Relaxed crystal structures

HoO(NO3) (Aem2), relaxed in optB86b-vdW:
{"group": "Aem2", "cell": {"a": 9.82, "b": 5.403, "c": 5.542}, "sites": [["Ho", "4c", 0.115, 0.25, 0], ["N", "4c", 0.3384, 0.25, 0.3649], ["O", "4a", 0, 0, 0.2407], ["O", "4c", 0.4425, 0.25, 0.478], ["O", "8d", 0.2764, 0.0488, 0.2959]]}

Ba3Sc2O6 (I4/mmm), relaxed in optB86b-vdW:
{"group": "I4/mmm", "cell": {"a": 4.142, "c": 21.3}, "sites": [["Ba", "2a", 0, 0, 0], ["Ba", "4e", 0, 0, 0.1816], ["Sc", "4e", 0, 0, 0.3974], ["O", "4e", 0, 0, 0.3054], ["O", "8g", 0, 0.5, 0.0853]]}

InGeTe3 (R-3), relaxed in optB86b-vdW:
{"group": "R-3", "cell": {"a": 7.176, "c": 21.331}, "sites": [["In", "6c", 0, 0, 0.3335], ["Ge", "6c", 0, 0, 0.0571], ["Te", "18f", -0.0012, 0.3489, 0.0904]]}

ZnBe2Te3 (Cc), relaxed in optB86b-vdW:
{"group": "Cc", "cell": {"a": 7.097, "b": 12.323, "c": 7.086, "beta": 109.15}, "sites": [["Zn", "4a", 0, 0.0858, 0], ["Be", "4a", 0.0005, 0.4168, 0.0014], ["Be", "4a", 0.0012, 0.2542, 0.5019], ["Te", "4a", 0.1071, 0.4182, 0.3686], ["Te", "4a", 0.1336, 0.2607, 0.8704], ["Te", "4a", 0.1378, 0.094, 0.3913]]}
